Relaxed crystal structures

Zn2HfGeO6 (P42/mcm), relaxed in r2SCAN:
{"group": "P4_2/mcm", "cell": {"a": 5.013, "c": 9.085}, "sites": [["Zn", "4e", 0, 0.5, 0.25], ["Hf", "2a", 0, 0, 0], ["Ge", "2c", 0.5, 0.5, 0], ["O", "4i", 0.2669, 0.2669, 0], ["O", "8o", 0.2526, 0.2526, 0.3565]]}

Zn2HfGeO6 (R3), relaxed in r2SCAN:
{"group": "R3", "cell": {"a": 5.168, "c": 13.808}, "sites": [["Zn", "3a", 0, 0, 0.366], ["Zn", "3a", 0, 0, 0.6371], ["Hf", "3a", 0, 0, 0.1482], ["Ge", "3a", 0, 0, 0.8512], ["O", "9b", 0.3328, 0.0361, 0.2498], ["O", "9b", 0.7138, 1.0057, 0.7586]]}

Zn2HfGeO6 (P21/c), relaxed in r2SCAN:
{"group": "P2_1/a", "cell": {"a": 7.753, "b": 5.452, "c": 11.546, "beta": 94.05}, "sites": [["Hf", "4e", 0.1044, 0.7561, 0.042], ["Zn", "4e", 0.3635, 0.4075, 0.2461], ["Ge", "4e", 0.5258, 0.9091, 0.3343], ["Zn", "4e", 0.6796, 0.4124, 0.4434], ["O", "4e", 0.3457, 0.9167, 0.0328], ["O", "4e", 0.4782, 0.4445, 0.1069], ["O", "4e", 0.6469, 0.9016, 0.2106], ["O", "4e", 0.8384, 0.4174, 0.3096], ["O", "4e", -0.0155, 0.8933, 0.3776], ["O", "4e", 0.158, 0.4407, 0.442]]}

Zn2HfGeO6 (P21/c), relaxed in r2SCAN:
{"group": "P2_1/a", "cell": {"a": 7.846, "b": 5.366, "c": 24.081, "beta": 96.25}, "sites": [["Hf", "4e", 0.4329, 0.7542, 0.0984], ["Hf", "4e", 0.2111, 0.2447, 0.0538], ["Zn", "4e", 0.7002, 0.4069, 0.193], ["Zn", "4e", 0.0284, 0.4237, 0.2848], ["Zn", "4e", 0.3868, 0.4219, 0.3675], ["Zn", "4e", 0.7103, 0.4125, 0.4622], ["Ge", "4e", 0.8628, 0.9122, 0.2379], ["Ge", "4e", 0.5489, 0.9209, 0.4145], ["O", "4e", 0.6652, 0.9249, 0.0938], ["O", "4e", 0.9714, 0.0896, 0.0606], ["O", "4e", 0.8047, 0.4487, 0.1263], ["O", "4e", 0.8272, 0.5869, 0.0237], ["O", "4e", 0.9778, 0.9168, 0.179], ["O", "4e", 0.171, 0.4222, 0.2231], ["O", "4e", 0.3243, 0.8967, 0.255], ["O", "4e", 0.4744, 0.4295, 0.295], ["O", "4e", 0.6521, 0.9616, 0.3541], ["O", "4e", 0.8595, 0.4088, 0.4013], ["O", "4e", 1.0145, 0.893, 0.429], ["O", "4e", 0.171, 0.44, 0.4718]]}

Zn2HfGeO6 (P-1), relaxed in r2SCAN:
{"group": "P-1", "cell": {"a": 6.529, "b": 6.345, "c": 5.983, "alpha": 89.43, "beta": 102.24, "gamma": 76.09}, "sites": [["Ge", "2i", 0.181, 0.9513, 0.7836], ["Zn", "2i", 0.1644, 0.4609, 0.7868], ["Zn", "2i", 0.6908, 0.8301, 0.7019], ["Hf", "2i", 0.6795, 0.3345, 0.6938], ["O", "2i", 0.3242, 0.9112, 0.0744], ["O", "2i", 0.3034, 0.4293, 0.1039], ["O", "2i", 0.9824, 0.7795, 0.2568], ["O", "2i", 0.9856, 0.2295, 0.2584], ["O", "2i", 0.3472, 0.9099, 0.5803], ["O", "2i", 0.3478, 0.4213, 0.5655]]}

Zn2HfGeO6 (Pna21), relaxed in r2SCAN:
{"group": "Pna2_1", "cell": {"a": 5.224, "b": 8.865, "c": 9.556}, "sites": [["Hf", "4a", 0.1955, 0.1387, 0.5807], ["Ge", "4a", 0.6925, 0.0332, 0.7999], ["Zn", "4a", 0.2075, 0.1569, -0.0031], ["Zn", "4a", 0.8201, 0.1678, 0.3028], ["O", "4a", 0.991, 0.3135, 0.4522], ["O", "4a", 0.5331, 0.497, 0.429], ["O", "4a", 0.6244, 0.9966, 0.2169], ["O", "4a", 0.1779, 0.1396, 0.2066], ["O", "4a", 0.8436, 0.168, 0.6842], ["O", "4a", 0.5553, 0.1527, 0.9343]]}

Zn2HfGeO6 (Pbca), relaxed in r2SCAN:
{"group": "Pbca", "cell": {"a": 5.376, "b": 7.763, "c": 24.307}, "sites": [["Hf", "8c", 0.7554, 0.1005, 0.0214], ["Zn", "8c", 0.3939, 0.3407, 0.1162], ["Ge", "8c", 0.8971, 0.4993, 0.1608], ["Zn", "8c", 0.3979, 0.6361, 0.2117], ["O", "8c", 0.9188, 0.3419, 0.0173], ["O", "8c", 0.4394, 0.4668, 0.0501], ["O", "8c", 0.9176, 0.6249, 0.1004], ["O", "8c", 0.4227, 0.8124, 0.1537], ["O", "8c", 0.9113, 0.9536, 0.1752], ["O", "8c", 0.4639, 0.115, 0.2151]]}

Zn2HfGeO6 (P21/c), relaxed in r2SCAN:
{"group": "P2_1/a", "cell": {"a": 7.695, "b": 5.164, "c": 12.458, "beta": 94}, "sites": [["Hf", "4e", 0.1078, 0.7532, 0.0507], ["Zn", "4e", 0.3646, 0.3565, 0.2219], ["Ge", "4e", 0.5372, 0.8522, 0.3257], ["Zn", "4e", 0.8446, 0.2147, 0.4401], ["O", "4e", 0.3472, 0.9235, 0.0379], ["O", "4e", 0.4727, 0.4312, 0.0959], ["O", "4e", 0.6501, 0.9043, 0.2073], ["O", "4e", 0.8519, 0.4463, 0.3112], ["O", "4e", 0.9872, 0.9691, 0.3516], ["O", "4e", 0.1568, 0.5385, 0.4429]]}

MgZnHfGeO6 (P21/c), no spin, relaxed in r2SCAN:
{"group": "P2_1/a", "cell": {"a": 7.623, "b": 5.29, "c": 12.178, "beta": 96.39}, "sites": [["Hf", "4e", 0.1099, 0.7538, 0.0471], ["Zn", "4e", 0.3876, 0.408, 0.2345], ["Ge", "4e", 0.5424, 0.8992, 0.3276], ["Mg", "4e", 0.8832, 0.2202, 0.4583], ["O", "4e", 0.3502, 0.9209, 0.0364], ["O", "4e", 0.4797, 0.4388, 0.0995], ["O", "4e", 0.6594, 0.893, 0.2101], ["O", "4e", 0.8582, 0.402, 0.3088], ["O", "4e", 0.9959, 0.906, 0.376], ["O", "4e", 0.156, 0.4668, 0.4474]]}

Mg2HfGeO6 (P21/c), no spin, relaxed in r2SCAN:
{"group": "P2_1/a", "cell": {"a": 7.809, "b": 5.507, "c": 11.292, "beta": 91.59}, "sites": [["Hf", "4e", 0.1003, 0.7592, 0.0387], ["Mg", "4e", 0.3473, 0.4152, 0.2571], ["Ge", "4e", 0.5166, 0.9083, 0.337], ["Mg", "4e", 0.6712, 0.41, 0.4547], ["O", "4e", 0.3431, 0.9167, 0.0321], ["O", "4e", 0.4721, 0.4474, 0.1117], ["O", "4e", 0.6401, 0.8943, 0.21], ["O", "4e", 0.8344, 0.4168, 0.3194], ["O", "4e", -0.0211, 0.8905, 0.3866], ["O", "4e", 0.1602, 0.442, 0.4349]]}

Mg2HfGeO6 (P-1), no spin, relaxed in r2SCAN:
{"group": "P-1", "cell": {"a": 6.532, "b": 6.363, "c": 5.949, "alpha": 89.47, "beta": 101.99, "gamma": 75.74}, "sites": [["Ge", "2i", 0.18, 0.9512, 0.7855], ["Mg", "2i", 0.1633, 0.46, 0.7899], ["Mg", "2i", 0.6901, 0.8293, 0.6879], ["Hf", "2i", 0.6808, 0.3352, 0.6934], ["O", "2i", 0.3214, 0.9154, 0.0787], ["O", "2i", 0.2995, 0.4289, 0.1079], ["O", "2i", 0.9813, 0.7785, 0.2578], ["O", "2i", 0.9815, 0.2308, 0.2562], ["O", "2i", 0.346, 0.9142, 0.5791], ["O", "2i", 0.3476, 0.417, 0.5658]]}

Zn2HfGeO6 (P21/c), relaxed in r2SCAN+rVV10:
{"group": "P2_1/a", "cell": {"a": 7.724, "b": 5.445, "c": 11.447, "beta": 93.89}, "sites": [["Hf", "4e", 0.104, 0.7562, 0.0421], ["Zn", "4e", 0.3599, 0.4055, 0.2469], ["Ge", "4e", 0.5213, 0.9088, 0.3352], ["Zn", "4e", 0.6757, 0.4124, 0.4464], ["O", "4e", 0.3455, 0.9165, 0.0332], ["O", "4e", 0.4785, 0.4439, 0.1081], ["O", "4e", 0.6446, 0.9009, 0.2113], ["O", "4e", 0.8328, 0.4197, 0.3095], ["O", "4e", 0.9798, 0.8939, 0.3796], ["O", "4e", 0.1549, 0.4405, 0.4427]]}

Zn2HfGeO6 (R3), relaxed in r2SCAN+rVV10:
{"group": "R3", "cell": {"a": 5.129, "c": 13.722}, "sites": [["Zn", "3a", 0, 0, 0.286], ["Zn", "3a", 0, 0, 0.7973], ["Hf", "3a", 0, 0, 0.015], ["Ge", "3a", 0, 0, 0.5103], ["O", "9b", 0.0507, 0.3643, 0.0899], ["O", "9b", 0.6711, 0.9632, 0.5823]]}

Zn2HfGeO6 (C2/m), relaxed in r2SCAN:
{"group": "C2/m", "cell": {"a": 5.671, "b": 9.829, "c": 9.043, "beta": 101.92}, "sites": [["Zn", "8j", 0.2203, 0.1665, 0.6494], ["Hf", "4g", 0, 0.1764, 0], ["Ge", "4i", 0.2652, 0, 0.3263], ["O", "4i", 0.1295, 0, 0.1319], ["O", "4i", 0.422, 0, 0.6509], ["O", "8j", 0.153, 0.1472, 0.4015], ["O", "8j", 0.2468, 0.2082, 0.8643]]}

Zn2HfGeO6 (C2/m), relaxed in HSE06:
{"group": "C2/m", "cell": {"a": 5.681, "b": 9.844, "c": 9.078, "beta": 102.04}, "sites": [["Zn", "8j", 0.2217, 0.1666, 0.6506], ["Hf", "4g", 0, 0.1762, 0], ["Ge", "4i", 0.264, 0, 0.3259], ["O", "4i", 0.1286, 0, 0.1321], ["O", "4i", 0.424, 0, 0.6509], ["O", "8j", 0.1521, 0.1468, 0.4003], ["O", "8j", 0.2464, 0.2086, 0.8652]]}

Zn2HfGeO6 (P21/c), relaxed in HSE06:
{"group": "P2_1/a", "cell": {"a": 7.791, "b": 5.428, "c": 11.94, "beta": 96.11}, "sites": [["Hf", "4e", 0.1069, 0.7556, 0.0421], ["Zn", "4e", 0.3789, 0.4067, 0.239], ["Ge", "4e", 0.5463, 0.9063, 0.3272], ["Zn", "4e", 0.7062, 0.4093, 0.4289], ["O", "4e", 0.3478, 0.9171, 0.0325], ["O", "4e", 0.4824, 0.4439, 0.1025], ["O", "4e", 0.658, 0.9081, 0.2064], ["O", "4e", 0.8589, 0.4179, 0.3045], ["O", "4e", 1.0085, 0.8978, 0.3638], ["O", "4e", 0.1731, 0.4448, 0.4376]]}
